Relaxed structures from a DFT study of Ti(OiPr)4 adsorbed on TiN(111), with a full layer of O in the places of the next N, and H on one O in three

They can include metastable forms and reference structures, such as a clean host or a free molecule. Learned potentials proposed many of the starting structures, and made any amorphous part.

A slab (C12H35N63O46Ti85), relaxed in r2SCAN+rVV10 with the first 84 atoms held:
241
Lattice="13.6884 0 0 -6.8442 11.8545 0 0 0 34" pbc="T T F"
O 4.563 0 5
O 1.629 0.565 5
O 12.385 1.129 5
O 9.452 1.694 5
O 6.518 2.258 5
O 3.585 2.822 5
O 0.652 3.387 5
O -2.281 3.951 5
O 8.474 4.516 5
O 5.541 5.08 5
O 2.607 5.645 5
O -0.326 6.21 5
O -3.259 6.774 5
O 7.496 7.338 5
O 4.563 7.903 5
O 1.63 8.467 5
O -1.304 9.032 5
O -4.237 9.597 5
O 6.518 10.161 5
O 3.585 10.726 5
O 0.652 11.29 5
Ti 9.126 0 5.95
Ti 6.192 0.565 5.95
Ti 3.259 1.129 5.95
Ti 0.326 1.694 5.95
Ti 11.081 2.258 5.95
Ti 8.148 2.822 5.95
Ti 5.215 3.387 5.95
Ti 2.281 3.951 5.95
Ti -0.652 4.516 5.95
Ti 10.103 5.08 5.95
Ti 7.17 5.645 5.95
Ti 4.237 6.21 5.95
Ti 1.304 6.774 5.95
Ti -1.63 7.338 5.95
Ti -4.563 7.903 5.95
Ti 6.192 8.467 5.95
Ti 3.259 9.032 5.95
Ti 0.326 9.597 5.95
Ti -2.607 10.161 5.95
Ti -5.541 10.726 5.95
Ti 5.215 11.29 5.95
N 0 0 7.17
N 10.755 0.565 7.17
N 7.822 1.129 7.17
N 4.889 1.694 7.17
N 1.956 2.258 7.17
N -0.978 2.822 7.17
N 9.777 3.387 7.17
N 6.844 3.951 7.17
N 3.911 4.516 7.17
N 0.978 5.08 7.17
N -1.956 5.645 7.17
N 8.8 6.21 7.17
N 5.867 6.774 7.17
N 2.933 7.338 7.17
N 0 7.903 7.17
N -2.933 8.467 7.17
N 7.822 9.032 7.17
N 4.889 9.597 7.17
N 1.956 10.161 7.17
N -0.978 10.726 7.17
N -3.911 11.29 7.17
Ti 4.563 0 8.389
Ti 1.629 0.565 8.389
Ti 12.385 1.129 8.389
Ti 9.452 1.694 8.389
Ti 6.518 2.258 8.389
Ti 3.585 2.822 8.389
Ti 0.652 3.387 8.389
Ti -2.281 3.951 8.389
Ti 8.474 4.516 8.389
Ti 5.541 5.08 8.389
Ti 2.607 5.645 8.389
Ti -0.326 6.21 8.389
Ti -3.259 6.774 8.389
Ti 7.496 7.338 8.389
Ti 4.563 7.903 8.389
Ti 1.63 8.467 8.389
Ti -1.304 9.032 8.389
Ti -4.237 9.597 8.389
Ti 6.518 10.161 8.389
Ti 3.585 10.726 8.389
Ti 0.652 11.29 8.389
N 9.126 0.003 9.61
N 6.199 0.566 9.611
N 3.26 1.125 9.612
N 0.325 1.697 9.613
N 11.089 2.26 9.614
N 8.151 2.82 9.612
N 5.214 3.389 9.614
N 2.288 3.953 9.614
N -0.65 4.513 9.614
N 10.103 5.082 9.616
N 7.178 5.643 9.614
N 4.239 6.204 9.613
N 1.302 6.775 9.613
N -1.623 7.338 9.614
N -4.56 7.897 9.613
N 6.192 8.466 9.611
N 3.267 9.031 9.611
N 0.327 9.592 9.61
N -2.61 10.162 9.612
N -5.535 10.725 9.612
N 5.217 11.285 9.611
Ti 10.762 0.563 10.832
Ti 7.828 1.13 10.848
Ti 4.892 1.689 10.836
Ti 1.959 2.259 10.835
Ti 9.783 3.384 10.837
Ti 6.851 3.95 10.839
Ti 0.984 5.08 10.839
Ti -1.95 5.645 10.842
Ti 5.874 6.767 10.834
Ti 2.938 7.335 10.832
Ti -2.927 8.463 10.835
Ti 7.824 9.027 10.83
Ti 4.897 9.594 10.85
Ti 1.964 10.157 10.823
Ti -0.977 10.725 10.826
Ti -6.838 11.853 10.832
Ti -0.973 2.824 10.854
Ti 3.917 4.514 10.852
Ti 8.804 6.209 10.853
Ti 0.004 7.903 10.854
Ti -3.907 11.288 10.851
N 1.642 0.555 12.064
N 12.392 1.139 12.066
N 9.443 1.691 12.065
N 6.534 2.249 12.067
N 3.59 2.834 12.069
N 0.643 3.383 12.071
N -2.268 3.942 12.071
N 8.48 4.518 12.077
N 5.532 5.075 12.069
N 2.617 5.638 12.073
N -0.321 6.224 12.075
N -3.262 6.77 12.075
N 7.512 7.325 12.068
N 4.569 7.912 12.066
N 1.628 8.461 12.059
N -1.295 9.022 12.065
N -4.229 9.605 12.066
N 6.508 10.154 12.062
N 3.6 10.713 12.061
N 0.658 11.299 12.052
N -2.29 11.847 12.065
Ti 6.13 0.541 13.244
Ti 3.276 1.206 13.245
Ti 0.392 1.638 13.248
Ti 11.007 2.229 13.248
Ti 5.279 3.332 13.246
Ti 4.254 6.289 13.249
Ti 6.26 8.411 13.241
Ti 3.18 9.01 13.249
Ti 0.344 9.664 13.227
Ti -2.532 10.113 13.249
Ti -5.62 10.695 13.239
Ti 5.234 11.366 13.245
Ti 2.339 11.807 13.232
Ti 8.162 2.886 13.276
Ti 2.206 3.924 13.255
Ti -0.632 4.597 13.255
Ti 10.166 5.024 13.25
Ti 7.095 5.615 13.254
Ti 1.354 6.731 13.259
Ti -1.694 7.316 13.278
Ti -4.54 7.982 13.251
O 10.759 0.558 14.264
O 4.895 1.687 14.268
O 1.963 2.253 14.276
O 9.787 3.378 14.28
O 6.848 3.947 14.276
O 0.989 5.081 14.278
O -1.951 5.641 14.275
O 5.872 6.772 14.271
O 2.943 7.341 14.269
O -2.929 8.474 14.274
O 7.828 9.031 14.269
O 1.963 10.161 14.258
O -0.955 10.727 14.283
O -6.837 11.85 14.271
O 7.818 1.096 14.359
O -0.972 2.818 14.383
O 3.917 4.513 14.384
O 8.805 6.207 14.385
O 0.003 7.93 14.372
O 4.9 9.591 14.38
O -3.921 11.279 14.361
H 7.836 0.809 15.312
H -0.968 2.82 15.345
H 3.932 4.509 15.346
H 8.809 6.207 15.347
H 0.073 8.2 15.326
H 4.951 9.567 15.341
H -3.987 11.236 15.321
H 4.557 0.24 16.086
H 9.522 1.567 16.303
H 1.509 7.073 16.34
H 3.192 8.875 16.516
H 3.874 11.311 16.649
O 8.168 0.115 16.766
O 0.603 8.838 16.801
H -3.859 10.395 17.127
C 4.498 0.09 17.168
H 2.337 0.204 17.227
C 9.273 0.947 17.172
C 1.489 7.771 17.184
C 2.895 8.301 17.395
C 10.475 0.087 17.505
H 5.772 1.79 17.503
H 3.599 7.475 17.521
Ti 0.365 10.556 17.472
O -1.362 10.978 17.503
H 4.044 2.152 17.564
C -3.707 11.389 17.558
H 11.342 0.717 17.718
C 4.804 1.417 17.837
H 7.997 2.461 18.032
H -0.084 6.718 18.212
C 8.85 1.845 18.319
H 2.94 8.939 18.281
C 0.934 7.059 18.403
H 3.428 11.318 18.379
H 9.671 2.509 18.597
H 1.55 6.191 18.647
H -3.781 11.288 18.644
H 4.815 1.308 18.925
H 8.579 1.246 19.192
O 0.892 10.485 19.182
H 0.927 7.733 19.262
H -1.557 10.108 20.102
H 6.998 0.019 20.487
C 0.442 10.812 20.49
C -0.771 9.972 20.846
H -0.502 8.915 20.88
H 2.454 11.223 21.159
H 1.907 9.564 21.45
C 1.6 10.611 21.452
H -1.16 10.262 21.825
H 1.306 10.886 22.466

A slab (C12H35N63O46Ti85), relaxed in r2SCAN+rVV10 with the first 84 atoms held:
241
Lattice="13.6884 0 0 -6.8442 11.8545 0 0 0 34" pbc="T T F"
O 4.563 0 5
O 1.629 0.565 5
O 12.385 1.129 5
O 9.452 1.694 5
O 6.518 2.258 5
O 3.585 2.822 5
O 0.652 3.387 5
O -2.281 3.951 5
O 8.474 4.516 5
O 5.541 5.08 5
O 2.607 5.645 5
O -0.326 6.21 5
O -3.259 6.774 5
O 7.496 7.338 5
O 4.563 7.903 5
O 1.63 8.467 5
O -1.304 9.032 5
O -4.237 9.597 5
O 6.518 10.161 5
O 3.585 10.726 5
O 0.652 11.29 5
Ti 9.126 0 5.95
Ti 6.192 0.565 5.95
Ti 3.259 1.129 5.95
Ti 0.326 1.694 5.95
Ti 11.081 2.258 5.95
Ti 8.148 2.822 5.95
Ti 5.215 3.387 5.95
Ti 2.281 3.951 5.95
Ti -0.652 4.516 5.95
Ti 10.103 5.08 5.95
Ti 7.17 5.645 5.95
Ti 4.237 6.21 5.95
Ti 1.304 6.774 5.95
Ti -1.63 7.338 5.95
Ti -4.563 7.903 5.95
Ti 6.192 8.467 5.95
Ti 3.259 9.032 5.95
Ti 0.326 9.597 5.95
Ti -2.607 10.161 5.95
Ti -5.541 10.726 5.95
Ti 5.215 11.29 5.95
N 0 0 7.17
N 10.755 0.565 7.17
N 7.822 1.129 7.17
N 4.889 1.694 7.17
N 1.956 2.258 7.17
N -0.978 2.822 7.17
N 9.777 3.387 7.17
N 6.844 3.951 7.17
N 3.911 4.516 7.17
N 0.978 5.08 7.17
N -1.956 5.645 7.17
N 8.8 6.21 7.17
N 5.867 6.774 7.17
N 2.933 7.338 7.17
N 0 7.903 7.17
N -2.933 8.467 7.17
N 7.822 9.032 7.17
N 4.889 9.597 7.17
N 1.956 10.161 7.17
N -0.978 10.726 7.17
N -3.911 11.29 7.17
Ti 4.563 0 8.389
Ti 1.629 0.565 8.389
Ti 12.385 1.129 8.389
Ti 9.452 1.694 8.389
Ti 6.518 2.258 8.389
Ti 3.585 2.822 8.389
Ti 0.652 3.387 8.389
Ti -2.281 3.951 8.389
Ti 8.474 4.516 8.389
Ti 5.541 5.08 8.389
Ti 2.607 5.645 8.389
Ti -0.326 6.21 8.389
Ti -3.259 6.774 8.389
Ti 7.496 7.338 8.389
Ti 4.563 7.903 8.389
Ti 1.63 8.467 8.389
Ti -1.304 9.032 8.389
Ti -4.237 9.597 8.389
Ti 6.518 10.161 8.389
Ti 3.585 10.726 8.389
Ti 0.652 11.29 8.389
N 9.126 0.001 9.614
N 6.194 0.564 9.613
N 3.261 1.123 9.612
N 0.327 1.694 9.611
N 11.089 2.257 9.612
N 8.149 2.817 9.611
N 5.215 3.39 9.61
N 2.287 3.952 9.614
N -0.651 4.514 9.609
N 10.103 5.082 9.614
N 7.177 5.646 9.613
N 4.238 6.205 9.613
N 1.303 6.775 9.616
N -1.621 7.341 9.614
N -4.561 7.9 9.613
N 6.19 8.469 9.614
N 3.265 9.031 9.613
N 0.329 9.595 9.612
N -2.608 10.162 9.614
N -5.534 10.723 9.61
N 5.219 11.286 9.615
Ti 10.752 0.56 10.828
Ti 7.82 1.124 10.844
Ti 4.89 1.695 10.836
Ti 1.966 2.254 10.82
Ti 9.78 3.38 10.829
Ti 6.853 3.949 10.832
Ti 0.982 5.079 10.833
Ti -1.949 5.65 10.831
Ti 5.87 6.769 10.836
Ti 2.939 7.342 10.835
Ti 0.009 7.909 10.85
Ti -2.928 8.465 10.837
Ti 7.823 9.03 10.836
Ti 1.963 10.157 10.836
Ti -0.969 10.718 10.832
Ti -6.83 11.851 10.837
Ti -0.967 2.821 10.853
Ti 3.91 4.51 10.86
Ti 8.806 6.209 10.853
Ti 4.892 9.597 10.854
Ti -3.907 11.293 10.855
N 1.636 0.564 12.065
N 12.386 1.133 12.055
N 9.458 1.692 12.07
N 6.535 2.245 12.063
N 3.586 2.829 12.057
N 0.651 3.383 12.054
N -2.27 3.943 12.056
N 8.48 4.526 12.065
N 5.531 5.079 12.064
N 2.62 5.639 12.067
N -0.32 6.209 12.071
N -3.267 6.769 12.066
N 7.509 7.327 12.069
N 4.567 7.906 12.076
N 1.619 8.457 12.073
N -1.295 9.024 12.073
N -4.23 9.609 12.068
N 6.511 10.156 12.069
N 3.602 10.715 12.071
N 0.658 11.303 12.07
N -2.288 11.847 12.062
Ti 3.271 1.187 13.225
Ti 0.349 1.669 13.242
Ti 8.171 2.895 13.243
Ti 5.27 3.346 13.225
Ti 2.227 3.93 13.232
Ti 10.167 5.027 13.24
Ti -1.7 7.307 13.245
Ti -4.544 7.981 13.249
Ti 6.257 8.416 13.246
Ti 0.345 9.677 13.249
Ti 2.352 11.805 13.241
Ti 6.107 0.545 13.255
Ti 11.067 2.251 13.288
Ti -0.649 4.546 13.278
Ti 7.095 5.613 13.252
Ti 4.254 6.278 13.277
Ti 1.361 6.7 13.255
Ti 3.178 9.003 13.252
Ti -2.55 10.11 13.268
Ti -5.606 10.7 13.251
Ti 5.246 11.371 13.256
O 0.016 0.001 14.272
O 10.766 0.566 14.268
O 4.888 1.691 14.259
O -0.962 2.827 14.27
O 9.786 3.38 14.267
O 6.853 3.942 14.264
O 3.912 4.506 14.332
O 0.976 5.065 14.277
O -1.946 5.637 14.273
O 5.876 6.77 14.276
O 2.934 7.333 14.272
O -2.926 8.46 14.274
O 7.829 9.033 14.276
O 1.963 10.164 14.271
O -0.972 10.727 14.273
O -3.908 11.293 14.328
O 7.826 1.125 14.382
O 8.805 6.205 14.382
O 0.006 7.899 14.382
O 4.893 9.594 14.384
O 1.953 2.267 14.485
H 7.846 1.105 15.343
H 3.786 4.195 15.282
H 8.807 6.203 15.343
H 0.007 7.9 15.344
H 4.884 9.583 15.346
H -4.014 11.559 15.287
H -0.345 2.743 15.52
H 5.583 2.949 16.068
H 11.032 2.954 16.288
O 0.131 2.647 16.447
O 3.63 3.29 16.528
H -3.957 9.59 16.465
O 2.495 0.433 16.626
Ti 2.109 2.226 16.568
H 5.332 5.316 16.661
H 7.376 10.5 16.68
H 11.571 1.35 16.801
H -1.193 4.955 16.764
C 5.004 3.203 16.96
C 11.491 2.396 17.105
H -2.624 10.429 17.274
C 5.456 4.567 17.446
C -3.664 10.112 17.38
H 4.896 1.132 17.541
C -0.841 2.96 17.48
C -4.57 11.3 17.649
C -0.863 4.462 17.683
H 6.519 4.526 17.699
C -6.039 10.919 17.652
H -6.664 11.795 17.841
H 0.131 4.834 17.939
C 5.198 2.089 17.971
H 10.831 2.458 17.974
H 6.254 2.027 18.241
H -3.729 9.406 18.21
H 4.899 4.883 18.329
H -0.475 2.449 18.37
O 1.871 2.383 18.36
H 7.453 10.174 18.426
H -1.554 4.727 18.487
H -4.301 11.773 18.6
H 4.619 2.261 18.879
H 2.44 4.856 19.029
C 1.706 2.92 19.649
H 0.658 3.233 19.757
C 2.578 4.15 19.849
H 3.633 3.878 19.893
H 1.326 0.984 20.533
H 3.021 1.499 20.604
C 1.986 1.84 20.684
H 2.313 4.645 20.785
H 1.827 2.228 21.692

The free adsorbate (C12H28O4Ti), relaxed in r2SCAN+rVV10:
45
C12H28O4Ti
Ti -0.556 0.013 -0.178
C 1.06 0.934 2.866
C -0.345 0.354 2.836
C -1.41 1.415 3.055
O -0.566 -0.3 1.601
H 1.801 0.154 2.685
H 1.162 1.697 2.089
H 1.272 1.397 3.833
H -0.433 -0.413 3.618
H -1.336 2.179 2.277
H -2.405 0.97 3.009
H -1.287 1.893 4.028
C -3.72 -2.424 -0.719
C -2.262 -2.173 -1.061
C -1.904 -2.633 -2.464
O -2.001 -0.782 -0.948
H -3.941 -2.072 0.289
H -4.361 -1.887 -1.421
H -3.953 -3.489 -0.778
H -1.633 -2.718 -0.338
H -0.857 -2.414 -2.679
H -2.067 -3.708 -2.576
H -2.524 -2.109 -3.194
C 3.306 -0.837 -0.474
C 2.001 -1.601 -0.331
C 2.006 -2.905 -1.11
O 0.936 -0.792 -0.793
H 4.144 -1.434 -0.108
H 3.483 -0.593 -1.523
H 3.269 0.093 0.094
H 1.824 -1.819 0.733
H 2.161 -2.705 -2.172
H 1.054 -3.425 -0.992
H 2.805 -3.561 -0.758
C 1.539 2.697 -1.249
C 0.053 2.936 -1.044
C -0.219 4.091 -0.095
O -0.569 1.774 -0.539
H 2.012 3.572 -1.701
H 1.705 1.835 -1.896
H 2.024 2.501 -0.289
H -0.412 3.155 -2.014
H 0.188 5.021 -0.495
H -1.292 4.216 0.055
H 0.247 3.899 0.874

A slab (C12H35N63O46Ti85), relaxed in rev-vdW-DF2 with the first 84 atoms held:
241
Lattice="13.7076 0 0 -6.8538 11.8711 0 0 0 34.0476" pbc="T T F"
O 4.569 0 5.007
O 1.631 0.566 5.007
O 12.402 1.131 5.007
O 9.465 1.696 5.007
O 6.527 2.261 5.007
O 3.59 2.826 5.007
O 0.653 3.392 5.007
O -2.284 3.956 5.007
O 8.486 4.522 5.007
O 5.549 5.087 5.007
O 2.611 5.653 5.007
O -0.327 6.219 5.007
O -3.264 6.784 5.007
O 7.506 7.348 5.007
O 4.569 7.914 5.007
O 1.632 8.479 5.007
O -1.306 9.045 5.007
O -4.243 9.61 5.007
O 6.527 10.175 5.007
O 3.59 10.741 5.007
O 0.653 11.306 5.007
Ti 9.139 0 5.958
Ti 6.201 0.566 5.958
Ti 3.264 1.131 5.958
Ti 0.327 1.696 5.958
Ti 11.097 2.261 5.958
Ti 8.159 2.826 5.958
Ti 5.222 3.392 5.958
Ti 2.284 3.956 5.958
Ti -0.653 4.522 5.958
Ti 10.117 5.087 5.958
Ti 7.18 5.653 5.958
Ti 4.243 6.219 5.958
Ti 1.306 6.784 5.958
Ti -1.632 7.348 5.958
Ti -4.569 7.914 5.958
Ti 6.201 8.479 5.958
Ti 3.264 9.045 5.958
Ti 0.327 9.61 5.958
Ti -2.611 10.175 5.958
Ti -5.549 10.741 5.958
Ti 5.222 11.306 5.958
N 0 0 7.18
N 10.77 0.566 7.18
N 7.833 1.131 7.18
N 4.896 1.696 7.18
N 1.959 2.261 7.18
N -0.979 2.826 7.18
N 9.791 3.392 7.18
N 6.854 3.956 7.18
N 3.917 4.522 7.18
N 0.979 5.087 7.18
N -1.959 5.653 7.18
N 8.812 6.219 7.18
N 5.875 6.784 7.18
N 2.937 7.348 7.18
N 0 7.914 7.18
N -2.937 8.479 7.18
N 7.833 9.045 7.18
N 4.896 9.61 7.18
N 1.959 10.175 7.18
N -0.979 10.741 7.18
N -3.917 11.306 7.18
Ti 4.569 0 8.401
Ti 1.631 0.566 8.401
Ti 12.402 1.131 8.401
Ti 9.465 1.696 8.401
Ti 6.527 2.261 8.401
Ti 3.59 2.826 8.401
Ti 0.653 3.392 8.401
Ti -2.284 3.956 8.401
Ti 8.486 4.522 8.401
Ti 5.549 5.087 8.401
Ti 2.611 5.653 8.401
Ti -0.327 6.219 8.401
Ti -3.264 6.784 8.401
Ti 7.506 7.348 8.401
Ti 4.569 7.914 8.401
Ti 1.632 8.479 8.401
Ti -1.306 9.045 8.401
Ti -4.243 9.61 8.401
Ti 6.527 10.175 8.401
Ti 3.59 10.741 8.401
Ti 0.653 11.306 8.401
N 9.137 0.002 9.627
N 6.208 0.566 9.627
N 3.265 1.127 9.627
N 0.324 1.696 9.623
N 11.103 2.262 9.627
N 8.162 2.822 9.627
N 5.221 3.392 9.627
N 2.292 3.957 9.624
N -0.651 4.519 9.624
N 10.118 5.089 9.628
N 7.185 5.651 9.627
N 4.247 6.213 9.623
N 1.305 6.785 9.624
N -1.626 7.351 9.624
N -4.568 7.91 9.626
N 6.2 8.481 9.626
N 3.27 9.043 9.628
N 0.329 9.606 9.626
N -2.61 10.176 9.626
N -5.542 10.741 9.627
N 5.224 11.304 9.627
Ti 4.905 1.688 10.846
Ti 1.959 2.261 10.847
Ti 9.792 3.388 10.847
Ti 0.985 5.085 10.837
Ti -1.95 5.654 10.847
Ti 2.942 7.341 10.848
Ti 7.837 9.043 10.85
Ti 1.966 10.178 10.847
Ti -6.848 11.867 10.85
Ti 10.772 0.566 10.852
Ti 7.839 1.129 10.87
Ti -0.971 2.829 10.871
Ti 6.857 3.952 10.851
Ti 3.917 4.522 10.871
Ti 8.815 6.214 10.865
Ti 5.882 6.781 10.85
Ti 0.007 7.91 10.87
Ti -2.933 8.476 10.851
Ti 4.899 9.612 10.864
Ti -0.971 10.739 10.852
Ti -3.907 11.304 10.863
N 1.642 0.557 12.081
N 12.408 1.142 12.081
N 9.465 1.693 12.089
N 6.537 2.253 12.087
N 3.598 2.833 12.076
N 0.649 3.386 12.07
N -2.275 3.948 12.076
N 8.495 4.533 12.086
N 5.54 5.08 12.08
N 2.622 5.644 12.072
N -0.322 6.226 12.072
N -3.268 6.778 12.082
N 7.521 7.338 12.082
N 4.575 7.921 12.081
N 1.624 8.476 12.076
N -1.292 9.033 12.082
N -4.238 9.621 12.082
N 6.519 10.168 12.081
N 3.603 10.728 12.085
N 0.659 11.308 12.089
N -2.295 11.867 12.084
Ti 2.225 3.938 13.246
Ti -0.634 4.577 13.242
Ti 1.354 6.736 13.241
Ti 6.126 0.541 13.266
Ti 3.268 1.216 13.267
Ti 0.375 1.654 13.275
Ti 11.044 2.238 13.29
Ti 8.183 2.901 13.265
Ti 5.278 3.35 13.28
Ti 10.198 5.041 13.269
Ti 7.105 5.624 13.27
Ti 4.262 6.279 13.272
Ti -1.693 7.328 13.282
Ti -4.553 7.989 13.265
Ti 6.265 8.426 13.264
Ti 3.189 9.004 13.266
Ti 0.335 9.671 13.289
Ti -2.547 10.122 13.265
Ti -5.621 10.712 13.267
Ti 5.241 11.382 13.266
Ti 2.347 11.815 13.264
O 10.778 0.562 14.3
O 4.895 1.694 14.297
O 1.958 2.263 14.29
O -0.956 2.837 14.348
O 9.803 3.394 14.298
O 6.862 3.952 14.3
O -1.941 5.652 14.294
O 5.879 6.782 14.296
O 2.943 7.337 14.287
O -2.934 8.475 14.293
O 7.838 9.042 14.296
O 1.969 10.165 14.299
O -0.974 10.739 14.298
O -6.845 11.869 14.293
O 7.838 1.127 14.41
O 3.912 4.523 14.356
O 8.819 6.213 14.407
O -0.005 7.895 14.353
O 4.899 9.605 14.407
O -3.912 11.306 14.407
O 0.989 5.078 14.463
H -0.717 3.164 15.319
H 3.588 4.526 15.329
H 0.189 7.561 15.317
H 7.838 1.124 15.383
H 8.82 6.213 15.38
H 4.907 9.605 15.38
H -3.91 11.298 15.38
H 1.537 8.876 16.274
H 12.015 1.349 16.419
H 3.854 1.973 16.445
O 0.807 6.983 16.525
H 10.695 3.549 16.561
O -0.315 3.765 16.564
H 5.491 3.952 16.583
O 2.804 4.491 16.637
Ti 1.038 5.111 16.689
H 3.464 7.415 16.706
C 1.464 8.14 17.096
H -0.127 1.224 17.264
C 12.556 1.619 17.338
H 2.353 1.996 17.416
C 3.418 2.274 17.41
C 11.179 3.742 17.531
C 5.03 4.233 17.543
C 2.882 7.817 17.548
C -1.134 3.128 17.567
C 3.578 3.775 17.622
H -2.473 4.832 17.676
H 5.1 5.325 17.654
H -0.42 8.936 17.804
H 3.37 8.739 17.906
H 12.054 1.127 18.186
H 3.932 1.726 18.215
C 0.587 8.726 18.193
H 10.55 3.313 18.327
H 5.612 3.763 18.351
H 2.888 7.086 18.368
H -0.662 3.326 18.541
O 0.97 5.105 18.494
H 3.162 4.049 18.606
H 1.02 9.669 18.559
H 0.5 8.031 19.039
H -1.363 4.935 19.832
C 0.819 4.952 19.894
H 0.886 3.867 20.117
H -0.647 6.536 20.128
H 2.932 5.32 20.305
C -0.55 5.463 20.344
H 1.886 6.753 20.486
C 1.945 5.666 20.641
H -0.667 5.314 21.428
H 1.859 5.467 21.719
